Relaxed structures from a DFT study of Br on O's site in HfZrO4 (P-1)

They can include metastable forms and reference structures, such as a clean host or a free molecule. Learned potentials proposed many of the starting structures, and made any amorphous part.

A periodic cell (BrHf12O47Zr12, charge +1), relaxed in r2SCAN:
72
Lattice="-6.0065 5.1987 -5.2178 -6.0416 -5.2094 -5.2139 -3.3502 0.0228 10.493" pbc="T T T"
O -8.484 -0.823 -7.037
Zr -10.287 0.163 -6.615
Hf -7.412 -2.41 -6.318
Hf -7.348 2.816 -6.287
O -9.085 1.729 -6.057
O -10.912 -1.285 -5.261
O -6.353 -3.859 -5.104
O -6.233 1.331 -5.081
O -11.392 1.256 -5.05
O -8.116 -1.729 -4.394
O -8.11 3.472 -4.403
Hf -9.826 -2.818 -4.082
Hf -9.848 2.422 -4.121
Zr -6.982 -0.133 -3.679
Zr -12.037 -0.237 -3.617
O -8.693 0.905 -3.407
O -10.445 -1.356 -2.656
O -5.389 -1.28 -2.713
O -5.321 3.807 -2.646
O -5.772 -3.802 -2.457
O -5.829 1.365 -2.471
O -10.981 1.373 -2.447
O -2.513 -0.87 -1.78
O -7.606 4.34 -1.754
O -7.646 -0.844 -1.747
O -12.723 -0.815 -1.642
Zr -9.375 0.243 -1.479
Zr -4.246 0.22 -1.502
Zr -14.506 0.251 -1.437
Hf -6.485 -2.379 -1.061
Hf -6.456 2.802 -1.043
O -8.167 -3.483 -0.773
O -8.186 1.775 -0.786
O -3.09 1.782 -0.822
O -9.899 -1.319 -0.063
O -4.902 -1.277 -0.108
O -10.47 1.237 0.16
O -5.363 1.28 0.152
O -7.168 -1.797 0.889
O -7.173 3.427 0.883
O -12.126 -1.937 0.969
Hf -8.878 -2.902 1.136
Hf -8.926 2.423 1.116
Br -13.146 0.466 1.212
Zr -6.03 -0.201 1.548
Zr -0.89 -0.21 1.545
Zr -10.8 -0.343 1.581
O -7.804 -4.443 1.816
O -7.803 0.837 1.801
O -2.614 0.878 1.812
O -4.449 -1.35 2.522
O -9.427 -1.437 2.606
O -9.56 3.843 2.566
O -10.117 -3.868 2.76
O -10.059 1.342 2.778
O -4.918 1.373 2.756
O -6.666 -0.728 3.535
Zr -3.35 0.205 3.733
Zr -8.42 0.307 3.776
Hf -5.625 -2.373 4.149
O -7.479 -3.193 4.225
Hf -5.516 2.813 4.206
O -7.291 1.849 4.45
O -9.225 -1.146 5.144
O -4.031 -1.298 5.16
O -9.144 3.959 5.187
O -4.432 1.24 5.355
O -6.36 -1.795 6.1
Hf -8.235 -2.501 6.266
Hf -7.987 2.416 6.397
Zr -5.133 -0.219 6.793
O -6.913 0.816 7.027

A periodic cell (BrHf12O47Zr12, charge -1), relaxed in r2SCAN:
72
Lattice="-6.0065 5.1987 -5.2178 -6.0416 -5.2094 -5.2139 -3.3502 0.0228 10.493" pbc="T T T"
O -8.585 -0.902 -7.11
Zr -10.309 0.178 -6.698
Hf -7.44 -2.408 -6.367
Hf -7.343 2.794 -6.231
O -8.94 1.549 -5.741
O -10.944 -1.286 -5.281
O -6.448 -3.897 -5.193
O -11.409 1.288 -5.075
O -6.204 1.279 -5.044
O -8.159 -1.701 -4.421
O -8.083 3.491 -4.382
Hf -9.829 -2.83 -4.093
Hf -9.802 2.372 -4.083
Zr -12.044 -0.22 -3.652
Zr -6.981 -0.176 -3.69
O -8.634 0.934 -3.265
O -5.407 -1.307 -2.768
O -10.467 -1.352 -2.685
O -5.314 3.789 -2.663
O -5.887 -3.812 -2.482
O -5.843 1.345 -2.458
O -10.978 1.361 -2.446
O -7.67 -0.888 -1.765
O -2.514 -0.855 -1.752
O -7.599 4.325 -1.754
O -12.772 -0.883 -1.729
Zr -4.248 0.224 -1.504
Zr -14.518 0.212 -1.434
Zr -9.374 0.228 -1.443
Hf -6.473 -2.381 -1.081
Hf -6.459 2.799 -1.043
O -8.175 -3.495 -0.771
O -3.102 1.77 -0.786
O -8.162 1.736 -0.734
O -10.002 -1.34 -0.091
O -4.875 -1.308 -0.116
O -5.363 1.271 0.136
O -10.457 1.238 0.157
O -12.342 -1.749 0.817
O -7.226 -1.742 0.792
O -7.202 3.469 0.867
Hf -8.917 -2.866 1.11
Hf -8.898 2.379 1.162
Zr -11.052 -0.339 1.538
Zr -6.009 -0.244 1.498
Zr -0.803 -0.192 1.533
O -7.685 0.882 1.816
O -2.595 0.903 1.83
O -7.761 -4.333 1.865
Br -12.28 1.817 2.186
O -9.545 -1.403 2.523
O -4.418 -1.34 2.538
O -9.565 3.857 2.559
O -10.1 -3.851 2.741
O -4.921 1.347 2.749
O -9.851 1.324 2.855
O -6.774 -0.959 3.299
Zr -3.323 0.206 3.72
Zr -8.396 0.217 3.769
Hf -5.602 -2.336 4.164
Hf -5.55 2.804 4.159
O -7.335 -3.414 4.462
O -7.224 1.696 4.497
O -9.273 -1.232 5.087
O -4.029 -1.321 5.167
O -9.099 3.907 5.173
O -4.45 1.248 5.355
O -6.571 -1.346 5.797
Hf -8.297 -2.699 6.192
Hf -8.021 2.397 6.391
Zr -5.164 -0.222 6.78
O -6.829 0.973 7.153

A periodic cell (BrHf12O47Zr12, atomic moments summing to 0.8 μB), relaxed in r2SCAN:
72
Lattice="-6.0065 5.1987 -5.2178 -6.0416 -5.2094 -5.2139 -3.3502 0.0228 10.493" pbc="T T T"
O -8.467 -0.836 -7.016
Zr -10.274 0.162 -6.622
Hf -7.395 -2.417 -6.304
Hf -7.335 2.821 -6.295
O -9.084 1.731 -6.065
O -10.908 -1.279 -5.268
O -6.348 -3.868 -5.099
O -11.391 1.254 -5.061
O -6.263 1.32 -5.089
O -8.121 -1.736 -4.378
O -8.112 3.469 -4.394
Hf -4.874 -2.537 -4.213
Hf -9.83 -2.817 -4.079
Hf -9.848 2.42 -4.125
Zr -6.983 -0.134 -3.674
Zr -12.051 -0.227 -3.625
O -8.703 0.897 -3.412
O -10.461 -1.346 -2.669
O -5.387 -1.284 -2.702
O -5.319 3.804 -2.655
O -5.764 -3.801 -2.46
O -10.994 1.38 -2.461
O -5.832 1.359 -2.469
O -2.512 -0.865 -1.775
O -7.599 4.347 -1.752
O -12.726 -0.804 -1.651
O -7.646 -0.841 -1.745
Zr -9.391 0.242 -1.47
Zr -4.245 0.22 -1.493
Zr -14.502 0.258 -1.44
Hf -6.491 -2.376 -1.051
Hf -6.454 2.801 -1.046
O -8.166 -3.484 -0.779
O -8.177 1.779 -0.799
O -3.087 1.782 -0.819
O -9.886 -1.318 -0.083
O -4.9 -1.277 -0.1
O -10.456 1.254 0.133
O -5.365 1.281 0.152
O -7.171 -1.791 0.884
O -7.171 3.428 0.882
O -12.152 -1.976 0.966
Hf -8.908 -2.873 1.141
Hf -8.937 2.424 1.109
Br -13.106 0.466 1.209
Zr -0.89 -0.221 1.541
Zr -10.777 -0.355 1.62
Zr -6.04 -0.201 1.561
O -7.813 -4.426 1.813
O -7.819 0.829 1.781
O -2.612 0.876 1.811
O -4.43 -1.347 2.522
O -9.55 3.872 2.558
O -9.345 -1.475 2.666
O -10.133 -3.875 2.769
O -10.086 1.415 2.751
O -4.912 1.381 2.757
O -6.645 -0.715 3.533
Zr -3.351 0.214 3.736
Zr -8.482 0.28 3.735
O -7.473 -3.188 4.23
Hf -5.625 -2.367 4.153
Hf -5.54 2.813 4.22
O -7.296 1.83 4.44
O -4.025 -1.288 5.16
O -9.225 -1.158 5.186
O -9.149 3.958 5.177
O -4.435 1.241 5.357
O -6.354 -1.796 6.111
Hf -7.976 2.399 6.368
Zr -5.136 -0.215 6.792
O -6.927 0.791 7.035

A periodic cell (BrHf12O47Zr12, charge +1), relaxed in r2SCAN:
72
Lattice="-6.0065 5.1987 -5.2178 -6.0416 -5.2094 -5.2139 -3.3502 0.0228 10.493" pbc="T T T"
O -8.51 -0.838 -6.994
Zr -10.297 0.223 -6.735
Hf -7.364 2.806 -6.289
O -9.113 1.776 -6.044
O -10.92 -1.23 -5.287
O -6.272 -3.997 -5.211
O -11.418 1.305 -5.082
O -6.268 1.293 -5.087
O -8.07 -1.705 -4.37
O -8.097 3.428 -4.381
Hf -9.849 2.437 -4.133
Hf -9.808 -2.743 -4.028
Zr -12.06 -0.221 -3.669
Zr -7.024 -0.125 -3.721
O -8.688 0.9 -3.418
Br -4.976 -1.475 -2.67
O -10.456 -1.327 -2.655
O -5.32 3.827 -2.702
O -5.914 -3.95 -2.486
O -10.94 1.359 -2.491
O -5.786 1.343 -2.42
O -12.811 -0.934 -1.793
O -7.603 -0.86 -1.762
O -7.643 4.329 -1.772
O -2.417 -0.76 -1.695
Zr -14.573 0.123 -1.577
Zr -9.369 0.216 -1.469
Zr -4.108 0.448 -1.31
Hf -6.465 2.838 -1.053
Hf -6.606 -2.461 -0.906
O -8.294 -3.447 -0.771
O -8.169 1.739 -0.785
O -2.994 1.921 -0.727
O -10.029 -1.291 -0.063
O -4.921 -1.183 -0.005
O -10.493 1.27 0.135
O -5.327 1.383 0.207
O -7.206 3.458 0.829
O -7.253 -1.77 0.907
O -12.35 -1.729 0.861
Hf -8.93 2.393 1.104
Hf -9.012 -2.834 1.157
Zr -0.903 -0.221 1.533
Zr -11.125 -0.224 1.566
Zr -6.03 -0.175 1.568
O -7.825 -4.388 1.747
O -12.901 0.802 1.798
O -7.766 0.886 1.823
O -2.65 0.873 1.783
O -9.563 -1.336 2.536
O -4.431 -1.338 2.534
O -9.595 3.846 2.506
O -10.094 -3.809 2.747
O -10.065 1.375 2.776
O -4.937 1.376 2.779
O -6.734 -0.859 3.461
Zr -3.375 0.2 3.728
Zr -8.467 0.246 3.752
Hf -5.517 -2.365 4.104
Hf -10.655 -2.303 4.173
Hf -5.579 2.82 4.193
O -7.23 -3.549 4.257
O -7.275 1.721 4.506
O -9.112 -1.264 5.119
O -3.984 -1.285 5.122
O -9.117 3.913 5.157
O -4.52 1.259 5.382
Hf -7.937 -3.07 6.033
O -6.303 -1.779 5.981
Hf -8.033 2.414 6.386
Zr -5.19 -0.212 6.772
O -6.818 0.967 7.159

A periodic cell (BrHf12O47Zr12, charge -1), relaxed in r2SCAN:
72
Lattice="-6.0065 5.1987 -5.2178 -6.0416 -5.2094 -5.2139 -3.3502 0.0228 10.493" pbc="T T T"
O -8.51 -0.818 -7.012
Zr -10.302 0.237 -6.749
Hf -7.351 -2.314 -6.284
Hf -7.349 2.809 -6.279
O -9.081 1.77 -6.023
O -10.913 -1.229 -5.292
O -6.28 -4 -5.203
O -11.405 1.29 -5.069
O -6.252 1.266 -5.129
O -8.092 -1.703 -4.382
O -8.077 3.413 -4.364
Hf -9.776 -2.757 -4.068
Hf -9.798 2.384 -4.107
Zr -12.052 -0.234 -3.657
Zr -6.848 -0.207 -3.622
O -8.658 0.84 -3.403
O -10.458 -1.356 -2.658
O -5.267 3.87 -2.7
O -5.961 -3.989 -2.467
Br -4.847 -1.611 -2.525
O -10.945 1.35 -2.486
O -5.958 1.466 -2.531
O -12.795 -0.906 -1.768
O -7.633 4.328 -1.761
O -7.558 -0.87 -1.715
O -2.316 -0.712 -1.676
Zr -14.584 0.139 -1.57
Zr -9.331 0.218 -1.5
Zr -4.22 0.462 -1.396
Hf -6.427 2.839 -1.056
Hf -6.591 -2.469 -0.862
O -8.29 -3.455 -0.753
O -8.144 1.724 -0.761
O -2.979 1.878 -0.726
O -10.024 -1.292 -0.06
O -4.933 -1.21 0.064
O -10.49 1.269 0.125
O -5.366 1.375 0.206
O -12.337 -1.753 0.869
O -7.277 -1.769 0.935
O -7.2 3.468 0.851
Hf -8.912 2.378 1.1
Hf -9.024 -2.826 1.166
Zr -0.901 -0.227 1.541
Zr -11.136 -0.219 1.556
Zr -6.006 -0.184 1.575
O -7.827 -4.385 1.756
O -12.921 0.795 1.771
O -7.761 0.878 1.834
O -2.655 0.852 1.802
O -9.569 -1.322 2.549
O -9.536 3.831 2.513
O -4.408 -1.364 2.566
O -10.107 -3.789 2.74
O -10.077 1.379 2.754
O -4.931 1.356 2.787
O -6.719 -0.852 3.473
Zr -3.365 0.195 3.74
Zr -8.472 0.246 3.759
Hf -5.514 -2.369 4.121
Hf -5.573 2.817 4.192
O -7.249 -3.523 4.25
O -7.273 1.74 4.477
O -9.082 -1.276 5.13
O -3.974 -1.287 5.141
O -9.099 3.915 5.171
O -4.523 1.256 5.383
Hf -7.973 -3.027 6.029
O -6.303 -1.768 5.979
Hf -8.059 2.418 6.374
Zr -5.182 -0.215 6.807
O -6.889 0.913 7.116

A periodic cell (BrHf12O47Zr12, atomic moments summing to 0.7 μB), relaxed in r2SCAN:
72
Lattice="-6.0065 5.1987 -5.2178 -6.0416 -5.2094 -5.2139 -3.3502 0.0228 10.493" pbc="T T T"
O -8.5 -0.826 -6.987
Zr -10.279 0.223 -6.727
Hf -7.355 2.81 -6.289
O -9.101 1.772 -6.022
O -10.926 -1.225 -5.279
O -6.408 -3.936 -5.215
O -11.409 1.307 -5.066
O -6.263 1.271 -5.087
O -8.082 -1.702 -4.375
O -8.097 3.429 -4.372
Hf -9.832 2.43 -4.125
Hf -9.81 -2.748 -4.043
Zr -12.069 -0.215 -3.652
Zr -7.009 -0.145 -3.73
O -8.673 0.884 -3.413
Br -4.98 -1.527 -2.699
O -10.441 -1.332 -2.656
O -5.296 3.823 -2.696
O -5.924 -3.99 -2.454
O -10.918 1.36 -2.481
O -5.791 1.34 -2.424
O -12.771 -0.904 -1.763
O -7.594 -0.871 -1.759
O -7.636 4.319 -1.776
O -2.419 -0.759 -1.693
Zr -14.552 0.15 -1.505
Zr -9.359 0.21 -1.46
Zr -4.109 0.43 -1.326
Hf -6.458 2.837 -1.048
Hf -6.589 -2.47 -0.9
O -8.283 -3.446 -0.774
O -8.163 1.737 -0.784
O -3.04 1.939 -0.765
O -10.015 -1.292 -0.057
O -4.916 -1.187 -0.006
O -10.486 1.272 0.137
O -5.33 1.37 0.197
O -7.191 3.443 0.847
O -7.241 -1.776 0.913
O -12.333 -1.744 0.881
Hf -8.928 2.395 1.115
Hf -9.005 -2.85 1.165
Zr -0.878 -0.219 1.52
Zr -11.124 -0.22 1.58
Zr -6.028 -0.174 1.562
O -7.823 -4.4 1.734
O -12.843 0.838 1.848
O -7.768 0.873 1.815
O -2.648 0.876 1.778
O -9.55 -1.341 2.543
O -4.422 -1.334 2.531
O -9.593 3.829 2.526
O -10.107 -3.812 2.73
O -10.049 1.362 2.786
O -4.932 1.382 2.771
O -6.693 -0.805 3.474
Zr -3.36 0.205 3.721
Zr -8.457 0.239 3.76
O -7.252 -3.417 4.136
Hf -5.503 -2.35 4.11
Hf -10.654 -2.319 4.17
Hf -5.568 2.822 4.199
O -7.283 1.748 4.488
O -9.113 -1.266 5.116
O -3.951 -1.273 5.126
O -9.149 3.871 5.18
O -4.516 1.256 5.37
Hf -7.929 -3.154 5.946
O -6.269 -1.803 5.984
Hf -8.024 2.414 6.382
Zr -5.169 -0.227 6.772
O -6.833 0.933 7.136

A periodic cell (BrHf12O47Zr12, charge +1), relaxed in r2SCAN:
72
Lattice="-6.0065 5.1987 -5.2178 -6.0416 -5.2094 -5.2139 -3.3502 0.0228 10.493" pbc="T T T"
O -8.525 -0.876 -7.003
Zr -10.261 0.214 -6.7
Hf -7.314 -2.365 -6.306
Hf -7.397 2.82 -6.311
O -9.021 1.661 -5.911
O -10.928 -1.261 -5.304
O -6.273 -3.926 -5.104
O -6.269 1.262 -5.132
O -11.359 1.283 -5.021
O -8.086 -1.77 -4.393
O -8.027 3.355 -4.309
Hf -9.857 -2.805 -4.121
Hf -9.692 2.165 -3.913
Zr -6.854 -0.285 -3.706
Zr -12.065 -0.238 -3.658
O -8.59 0.71 -3.322
O -5.311 -1.353 -2.779
O -10.465 -1.397 -2.673
O -5.314 3.883 -2.728
O -5.832 1.436 -2.585
O -5.86 -3.868 -2.473
O -10.913 1.266 -2.389
O -2.486 -0.813 -1.855
O -12.779 -0.857 -1.755
O -7.61 -0.926 -1.751
Zr -4.13 0.534 -1.792
O -7.636 4.364 -1.758
Zr -14.509 0.24 -1.486
Zr -9.343 0.155 -1.401
Hf -6.614 -2.506 -1.103
Hf -6.473 2.835 -1.061
O -8.262 -3.496 -0.773
O -8.194 1.751 -0.792
O -3.027 1.848 -0.834
Br -4.581 -1.192 -0.112
O -10.033 -1.299 -0.041
O -5.397 1.369 0.1
O -10.505 1.28 0.178
O -7.199 -1.755 0.837
O -12.393 -1.665 0.81
O -7.221 3.47 0.831
Hf -8.956 -2.8 1.145
Hf -8.957 2.427 1.122
Zr -0.917 -0.21 1.529
Zr -11.18 -0.198 1.584
Zr -6.15 -0.138 1.68
O -7.773 -4.311 1.823
O -7.843 0.881 1.824
O -2.67 0.855 1.779
O -12.883 0.928 1.894
O -9.569 -1.32 2.548
O -9.541 3.88 2.519
O -4.468 -1.438 2.592
O -4.968 1.344 2.744
O -10.081 -3.809 2.756
O -10.105 1.406 2.779
O -6.771 -0.831 3.526
Zr -3.398 0.179 3.701
Zr -8.538 0.27 3.773
Hf -5.586 -2.412 4.186
Hf -5.574 2.83 4.166
O -7.334 1.824 4.378
O -7.309 -3.448 4.453
O -9.119 -1.26 5.142
O -4.003 -1.282 5.145
O -9.17 3.961 5.126
O -4.483 1.287 5.346
O -6.315 -1.729 6.066
Hf -8.097 2.512 6.253
Hf -8.041 -2.799 6.359
Zr -5.089 -0.218 6.726
O -6.811 0.999 6.875

A periodic cell (BrHf12O47Zr12, charge -1), relaxed in r2SCAN:
72
Lattice="-6.0065 5.1987 -5.2178 -6.0416 -5.2094 -5.2139 -3.3502 0.0228 10.493" pbc="T T T"
O -8.517 -0.874 -6.979
Zr -10.266 0.203 -6.69
Hf -7.343 -2.388 -6.263
Hf -7.387 2.823 -6.297
O -9.05 1.685 -5.943
O -10.903 -1.256 -5.285
O -6.289 1.263 -5.156
O -6.256 -3.932 -5.078
O -11.377 1.283 -5.018
O -8.088 -1.795 -4.361
O -8.041 3.33 -4.299
Hf -9.843 -2.829 -4.12
Hf -9.715 2.175 -3.922
Zr -6.852 -0.273 -3.684
Zr -12.069 -0.252 -3.649
O -8.688 0.65 -3.369
O -10.489 -1.419 -2.655
O -5.313 -1.378 -2.745
O -5.356 3.949 -2.708
O -6.078 1.4 -2.636
O -5.863 -3.858 -2.456
O -10.942 1.272 -2.39
Zr -4.183 0.608 -1.885
O -2.429 -0.79 -1.837
O -7.624 -0.917 -1.731
O -12.771 -0.844 -1.727
O -7.636 4.358 -1.732
Zr -14.531 0.222 -1.461
Zr -9.354 0.155 -1.412
Hf -6.587 -2.479 -1.097
Hf -6.423 2.81 -1.086
O -8.25 -3.474 -0.765
O -8.201 1.739 -0.799
O -2.959 1.759 -0.743
Br -4.571 -1.118 -0.104
O -10.032 -1.298 -0.031
O -5.428 1.402 0.147
O -10.51 1.263 0.177
O -7.213 3.463 0.841
O -7.198 -1.758 0.859
O -12.375 -1.709 0.857
Hf -8.945 2.414 1.113
Hf -8.953 -2.806 1.156
Zr -0.925 -0.231 1.53
Zr -11.177 -0.216 1.595
Zr -6.138 -0.138 1.689
O -7.784 -4.328 1.832
O -2.674 0.841 1.831
O -7.847 0.86 1.827
O -12.898 0.888 1.886
O -9.496 3.847 2.531
O -4.462 -1.443 2.618
O -9.566 -1.328 2.557
O -10.088 -3.815 2.769
O -4.971 1.326 2.778
O -10.116 1.393 2.774
O -6.767 -0.832 3.54
Zr -3.378 0.174 3.734
Zr -8.543 0.274 3.794
Hf -5.595 -2.416 4.206
Hf -5.595 2.814 4.195
O -7.32 -3.451 4.45
O -7.349 1.833 4.361
O -9.116 -1.264 5.16
O -4.006 -1.289 5.166
O -9.165 3.954 5.155
O -4.473 1.282 5.368
O -6.299 -1.79 6.093
Hf -8.047 -2.806 6.378
Hf -8.102 2.47 6.36
O -6.881 0.844 6.742
Zr -5.098 -0.231 6.766

A periodic cell (BrHf12O47Zr12, atomic moments summing to 0.7 μB), relaxed in r2SCAN:
72
Lattice="-6.0065 5.1987 -5.2178 -6.0416 -5.2094 -5.2139 -3.3502 0.0228 10.493" pbc="T T T"
O -8.523 -0.88 -6.983
Zr -10.266 0.205 -6.689
Hf -7.334 -2.383 -6.271
Hf -7.393 2.819 -6.298
O -9.042 1.676 -5.928
O -10.921 -1.256 -5.289
O -6.265 -3.937 -5.084
O -6.286 1.254 -5.143
O -11.374 1.286 -5.014
O -8.091 -1.786 -4.366
O -8.027 3.336 -4.29
Hf -9.852 -2.825 -4.117
Hf -9.71 2.174 -3.92
Zr -6.861 -0.277 -3.688
Zr -12.071 -0.248 -3.648
O -8.659 0.671 -3.352
O -5.326 -1.373 -2.755
O -10.482 -1.414 -2.658
O -5.341 3.901 -2.704
O -5.988 1.399 -2.609
O -5.865 -3.868 -2.455
O -10.93 1.266 -2.389
Zr -4.149 0.588 -1.868
O -2.446 -0.805 -1.848
O -7.619 -0.919 -1.732
O -12.771 -0.845 -1.731
O -7.638 4.359 -1.734
Zr -14.519 0.223 -1.464
Zr -9.353 0.148 -1.403
Hf -6.592 -2.488 -1.089
Hf -6.458 2.813 -1.063
O -8.253 -3.48 -0.768
O -8.212 1.748 -0.799
O -2.979 1.783 -0.767
Br -4.568 -1.133 -0.094
O -10.034 -1.301 -0.03
O -5.426 1.4 0.131
O -10.512 1.265 0.18
O -12.38 -1.707 0.848
O -7.224 3.464 0.843
O -7.196 -1.758 0.859
Hf -8.956 2.416 1.123
Hf -8.953 -2.805 1.153
Zr -0.921 -0.225 1.542
Zr -11.182 -0.215 1.594
Zr -6.153 -0.135 1.7
O -7.782 -4.325 1.833
O -2.672 0.842 1.817
O -7.857 0.861 1.825
O -12.9 0.891 1.889
O -9.513 3.859 2.532
O -4.469 -1.444 2.617
O -9.569 -1.329 2.56
O -10.084 -3.819 2.768
O -4.972 1.328 2.77
O -10.119 1.395 2.78
O -6.771 -0.828 3.545
Zr -3.385 0.177 3.728
Zr -8.547 0.269 3.791
Hf -5.593 -2.419 4.202
Hf -5.591 2.818 4.187
O -7.355 1.839 4.361
O -7.322 -3.447 4.451
O -9.121 -1.265 5.163
O -4.006 -1.288 5.164
O -9.166 3.953 5.153
O -4.475 1.281 5.362
O -6.3 -1.782 6.091
Hf -8.1 2.475 6.317
Hf -8.045 -2.808 6.375
Zr -5.093 -0.234 6.747
O -6.865 0.871 6.758

A periodic cell (BrHf24O95Zr24, charge +1), relaxed in r2SCAN:
144
Lattice="4.2063 -10.4216 -5.2528 -4.2767 -10.3946 5.2606 -6.9153 -0.0147 -10.4522" pbc="T T T"
Zr -3.596 -10.637 -14.166
O -2.435 -9.021 -12.954
O -4.295 -11.267 -12.24
O -4.325 -6.064 -12.238
Zr -0.937 -10.275 -11.899
Hf -3.159 -7.601 -11.552
Hf -3.158 -12.83 -11.546
O -4.906 -13.829 -11.281
O -4.866 -8.672 -11.265
O -6.82 -16.796 -10.597
O -1.571 -11.718 -10.553
O -6.714 -11.683 -10.543
O -6.691 -6.484 -10.547
O -6.689 -1.277 -10.549
O -2.045 -9.173 -10.341
O -3.965 -17.412 -9.64
O -3.891 -12.174 -9.634
O -3.873 -6.988 -9.638
Hf -5.835 -18.143 -9.471
Hf -5.629 -13.213 -9.351
Hf -5.61 -8.031 -9.357
Hf -0.481 -8.037 -9.396
Hf -5.54 -2.845 -9.342
Zr -2.729 -15.858 -8.936
Zr -7.947 -15.752 -8.912
Zr -2.711 -10.653 -8.916
Zr -7.845 -10.635 -8.907
Zr -2.685 -5.457 -8.943
Zr -7.813 -5.413 -8.916
O -4.474 -14.77 -8.683
O -4.445 -9.553 -8.657
O 0.674 -9.565 -8.707
O -4.451 -4.418 -8.677
O -6.342 -16.888 -7.962
O -1.118 -11.8 -7.957
O -1.1 -6.593 -7.974
O -6.252 -11.762 -7.924
O -6.25 -6.583 -7.936
O -6.229 -1.411 -7.895
O -1.63 -14.294 -7.735
O -6.77 -14.238 -7.71
O -6.758 -9.054 -7.707
O -1.612 -9.072 -7.729
O -6.71 -3.862 -7.709
O -3.456 -16.518 -7.034
O -3.411 -11.289 -7.001
O 1.703 -11.28 -7.042
O -3.401 -6.088 -7.006
O -8.494 -5.964 -6.962
O -8.535 -11.233 -6.926
Zr -0.034 -10.202 -6.76
Zr -5.177 -15.405 -6.747
Zr -5.144 -10.183 -6.749
Zr -5.147 -5.017 -6.73
Hf -2.276 -18.032 -6.321
Hf -7.385 -12.812 -6.271
Hf -2.24 -12.817 -6.317
O -9.273 -8.41 -6.261
Hf -7.423 -7.586 -6.333
Hf -2.229 -7.605 -6.314
O -4.013 -19.11 -6.097
O 1.133 -8.658 -6.064
O -3.943 -13.913 -6.043
O -9.123 -13.834 -6.012
O -3.952 -8.661 -6.039
O -3.962 -3.469 -6.042
O -0.702 -16.908 -5.35
O -5.84 -16.927 -5.347
O -5.7 -11.743 -5.325
O -0.681 -11.691 -5.346
O -5.837 -6.504 -5.312
O -0.668 -6.483 -5.339
O -6.259 -14.389 -5.118
O -1.159 -14.35 -5.122
O -6.243 -9.185 -5.101
O -1.155 -9.139 -5.106
O -6.274 -3.938 -5.094
O -1.141 -3.925 -5.111
O -3.027 -17.385 -4.437
O -2.966 -12.201 -4.396
O 2.118 -12.133 -4.422
O -2.981 -6.963 -4.399
O 2.133 -6.935 -4.433
O -2.981 -1.761 -4.417
O -7.934 -12.356 -4.298
Hf 0.395 -13.21 -4.156
Hf -4.663 -13.319 -4.144
Hf -4.698 -8.018 -4.142
Hf 0.417 -8.018 -4.137
Hf -4.694 -2.843 -4.116
Br -8.91 -9.928 -4.032
Zr -1.814 -15.86 -3.721
Zr -6.581 -10.779 -3.673
Zr -1.811 -10.638 -3.704
Zr -1.79 -5.429 -3.696
O 1.564 -14.73 -3.46
O -3.552 -14.799 -3.426
O -3.576 -9.582 -3.431
O 1.596 -9.526 -3.438
O -3.534 -4.356 -3.428
O -0.248 -16.963 -2.734
O -5.208 -11.87 -2.651
O -0.221 -11.759 -2.723
O -5.354 -6.594 -2.706
O -0.206 -6.553 -2.717
O -0.787 -19.456 -2.515
O -5.874 -14.289 -2.477
O -0.747 -14.243 -2.507
O -5.842 -9.108 -2.481
O -0.717 -9.043 -2.492
O -0.725 -3.832 -2.485
O -2.567 -16.484 -1.8
O -7.605 -11.255 -1.79
O -2.504 -6.068 -1.766
O -2.497 -11.245 -1.748
Zr 0.85 -15.332 -1.554
Zr -4.287 -15.391 -1.489
Zr 0.861 -10.186 -1.514
Zr -4.238 -4.986 -1.494
Zr 0.856 -4.965 -1.494
Zr -4.212 -10.172 -1.445
Hf -1.438 -18.007 -1.112
Hf -1.367 -12.792 -1.064
Hf -1.333 -7.583 -1.067
Hf -1.332 -2.365 -1.069
Hf -6.51 -12.819 -1.037
O -3.098 -13.858 -0.789
O -3.064 -8.633 -0.793
O -3.057 -3.445 -0.798
O -4.937 -11.668 -0.065
O -0.37 -19.467 0.108
O -0.288 -14.288 0.124
O -5.385 -9.115 0.136
O -0.263 -9.123 0.129
O -0.228 -3.907 0.136
O -2.113 -12.159 0.852
O -2.084 -6.95 0.86
Hf -3.866 -13.178 1.118
Hf -3.812 -8.006 1.126
Zr -6.064 -10.612 1.549
O -2.726 -14.703 1.834
O -2.699 -9.59 1.768
O -4.473 -11.734 2.547
Zr -3.386 -10.139 3.733
